Relaxed point defects in AgPS3 (C2/m)

Each is one defect in a periodic cell, named by the atoms that it adds and removes. Nearby atoms may have rearranged, and its site needn't be the most stable one. Unless it was free, the lattice is the bulk crystal's, which may come from another functional.

Si in place of one P atom (Ag10P9S30Si, charge -1), relaxed in r2SCAN+rVV10:
50
Lattice="4.1823 -6.8782 -5.3746 -2.9238 0 -10.8366 9.8265 3.4391 -5.3309" pbc="T T T"
Ag 9.131 -1.955 -18.946
S 11.155 -3.52 -18.388
P 6.093 -3.423 -17.391
S 7.007 -4.972 -16.268
S 6.894 -1.877 -16.165
S 6.92 1.863 -16.213
S 9.738 -3.402 -15.08
S 4.076 0.042 -15.142
P 7.758 -3.434 -15.004
S 2.673 -3.427 -13.88
S 8.313 -0.026 -13.781
Ag 4.827 -4.998 -13.61
Ag 4.816 -1.928 -13.502
Ag 4.877 1.959 -13.546
Ag 10.485 -1.525 -13.377
S 6.907 -3.503 -13.183
S 1.304 -0.034 -13.153
P 1.891 -3.442 -12.038
S -0.085 -3.45 -11.872
P 7.521 -0.028 -11.945
P 13.182 -3.424 -11.808
S 5.545 -0.066 -11.793
S 11.179 -3.449 -11.704
S 2.749 -4.992 -10.859
S 2.762 -1.893 -10.88
S 8.392 -1.577 -10.781
S 8.328 1.528 -10.74
S 0.019 0.004 -9.82
P 3.55 -3.432 -9.656
S 5.538 -3.447 -9.74
S 11.155 0.031 -9.67
Si -2.036 -0.019 -9.598
P 9.175 -0.021 -9.56
S 9.788 -3.38 -8.398
S 4.137 0.059 -8.36
Ag 0.611 -1.885 -8.21
Ag 6.217 -1.545 -8.107
Ag 6.246 -5.382 -7.969
Ag 6.278 1.555 -7.975
S 2.72 -3.393 -7.831
S 8.346 -0.057 -7.736
P 3.323 0.007 -6.523
S 7.033 -3.458 -6.385
S 1.356 -0.024 -6.373
S 4.214 -1.545 -5.373
S 4.107 -5.303 -5.296
S 4.135 1.558 -5.298
P 5.015 0.005 -4.157
S -0.085 0.073 -2.986
Ag 2.005 -1.492 -2.637

Si in place of one P atom (Ag10P9S30Si, charge +1), loosely relaxed in r2SCAN+rVV10:
50
Lattice="4.1823 -6.8782 -5.3746 -2.9238 0 -10.8366 9.8265 3.4391 -5.3309" pbc="T T T"
Ag 9.154 -1.865 -19.141
S 11.043 -3.552 -18.354
P 6.166 -3.425 -17.399
S 7.038 -4.977 -16.252
S 6.954 1.831 -16.22
S 6.885 -1.876 -16.138
S 4.064 0.039 -15.104
P 7.761 -3.428 -14.979
S 9.743 -3.342 -15.045
S 2.704 -3.461 -13.862
S 8.349 0.062 -13.841
Ag 4.837 -1.968 -13.587
Ag 4.839 -5.019 -13.455
Ag 4.815 1.867 -13.432
S 6.933 -3.506 -13.151
Ag 10.373 -1.589 -13.191
S 1.294 -0.064 -13.129
P 1.906 -3.494 -12.026
P 7.547 0.013 -12.003
S -0.08 -3.557 -11.92
S 5.571 -0.12 -11.85
P 13.166 -3.458 -11.794
S 11.174 -3.575 -11.689
S 8.475 -1.531 -10.888
S 2.745 -5.052 -10.841
S 2.696 -1.937 -10.821
S 8.292 1.575 -10.768
S 5.476 -3.47 -9.668
S -0.051 0.048 -9.697
S 11.155 0.168 -9.682
P 3.482 -3.489 -9.613
Si -2.116 -0.047 -9.555
P 9.179 0.032 -9.604
S 9.902 -3.365 -8.405
S 4.2 0.027 -8.379
Ag 0.693 -1.845 -8.214
Ag 6.244 -1.598 -8.092
Ag 6.324 1.56 -8.123
Ag 6.275 -5.411 -8.017
S 2.647 -3.472 -7.778
S 8.342 -0.084 -7.787
S 7.098 -3.49 -6.47
P 3.404 -0.022 -6.536
S 1.416 -0.067 -6.431
S 4.255 -1.581 -5.378
S 4.124 1.535 -5.282
S 4.038 -5.323 -5.24
P 5 -0.023 -4.136
S -0.085 0.083 -2.957
Ag 1.965 -1.51 -2.436

Si in place of one P atom (Ag10P9S30Si, atomic moments summing to 0.8 μB), relaxed in r2SCAN+rVV10:
50
Lattice="4.1823 -6.8782 -5.3746 -2.9238 0 -10.8366 9.8265 3.4391 -5.3309" pbc="T T T"
Ag 9.125 -1.871 -19.046
S 11.057 -3.504 -18.374
P 6.129 -3.433 -17.396
S 7.016 -4.979 -16.253
S 6.897 -1.881 -16.164
S 6.911 1.863 -16.214
S 4.078 0.027 -15.153
S 9.748 -3.378 -15.09
P 7.77 -3.432 -15
S 2.696 -3.442 -13.877
S 8.33 0.029 -13.792
Ag 4.844 -1.95 -13.557
Ag 4.845 -4.997 -13.529
Ag 4.841 1.89 -13.503
Ag 10.444 -1.531 -13.352
S 6.942 -3.496 -13.17
S 1.317 -0.052 -13.149
P 1.903 -3.45 -12.038
P 7.525 -0.011 -11.96
S -0.079 -3.472 -11.899
P 13.158 -3.424 -11.81
S 5.546 -0.09 -11.824
S 11.159 -3.467 -11.707
S 2.749 -5.003 -10.854
S 2.737 -1.901 -10.856
S 8.409 -1.553 -10.807
S 8.296 1.552 -10.734
S 5.52 -3.449 -9.724
S -0.044 0.027 -9.729
S 11.14 0.1 -9.671
P 3.532 -3.446 -9.642
Si -2.111 -0.015 -9.579
P 9.157 0.007 -9.566
S 9.853 -3.383 -8.402
S 4.187 0.053 -8.376
Ag 0.669 -1.853 -8.195
Ag 6.231 -1.584 -8.083
Ag 6.259 -5.4 -8.014
Ag 6.301 1.577 -8.026
S 2.701 -3.418 -7.811
S 8.338 -0.067 -7.741
P 3.371 -0.001 -6.541
S 7.065 -3.489 -6.43
S 1.388 -0.031 -6.42
S 4.224 -1.561 -5.383
S 4.072 -5.293 -5.287
S 4.128 1.542 -5.287
P 5.019 -0.014 -4.154
S -0.098 0.083 -2.979
Ag 1.988 -1.474 -2.559
